Tetragonal CuTlI4 from first principles

This crystal was derived from CuAlI4 (I-4; itself a constructed crystal) by replacing Al by Tl.

The geometry is from PBEsol (VASP, 500 eV cutoff) under symmetry constraints. Single-point runs followed with the hybrid HSE06 (VASP) and r2SCAN+D3(BJ) (GPAW). Values from the machine-learned potential PET-OMat-S+D3(BJ) follow a separate relaxation.

Computing times, on virtual CPUs of a shared Intel Xeon server
Method | k-points | One run
PBEsol (VASP) | 6×6×6 | not given
r2SCAN+D3(BJ) (GPAW) | 6×6×6 | 6.3 min on 2 CPUs
HSE06 (VASP) | 4×4×4 | not given
TPSSh (VASP) | 4×4×4 | not given
PET-OMat-S+D3(BJ) | n/a | under 1 s on 1 CPU
One run is the wall time to compute the 6-atom cell from scratch, at fixed geometry with those k-points, plus any analysis of its bands, orbitals and charges, which differs between methods.

Spin-orbit coupling is left out of the properties listed below, though the crystal holds I and Tl. The formation energy's elemental references include the I2 molecule.

data_CuTlI4
_symmetry_space_group_name_H-M 'I-4'
_symmetry_Int_Tables_number 82
_cell_length_a 6.131
_cell_length_b 6.131
_cell_length_c 12.111
_cell_angle_alpha 90
_cell_angle_beta 90
_cell_angle_gamma 90
loop_
_atom_site_label
_atom_site_fract_x
_atom_site_fract_y
_atom_site_fract_z
Tl1 0.5 0 0.25
Cu1 0 0 0
I1 0.2349 0.2686 0.3861

Tl has 4 I at 2.84 Å; Cu has 4 I at 2.56 Å.

Band gap (eV): PBEsol gives 0.38, HSE06 gives 1.28, r2SCAN+D3(BJ) gives 0.58
Formation energy (eV/atom): PBEsol gives −0.437, PET-OMat-S+D3(BJ) gives −0.515
Volume per atom (Å³): PBEsol gives 37.93, PET-OMat-S+D3(BJ) gives 36.81
Bulk modulus (GPa): PET-OMat-S+D3(BJ) gives 14
Shear modulus (GPa): PET-OMat-S+D3(BJ) gives 8
Debye temperature from elasticity (K): PET-OMat-S+D3(BJ) gives 115

In PBEsol the gap is direct; the valence edge is mainly I p and Cu d; the conduction edge is mainly I p and Tl s. N12 in the program VASP disagrees on the volume per atom, giving 51.25 Å³.

At 0 K, PBEsol finds no imaginary vibration at the zone centre.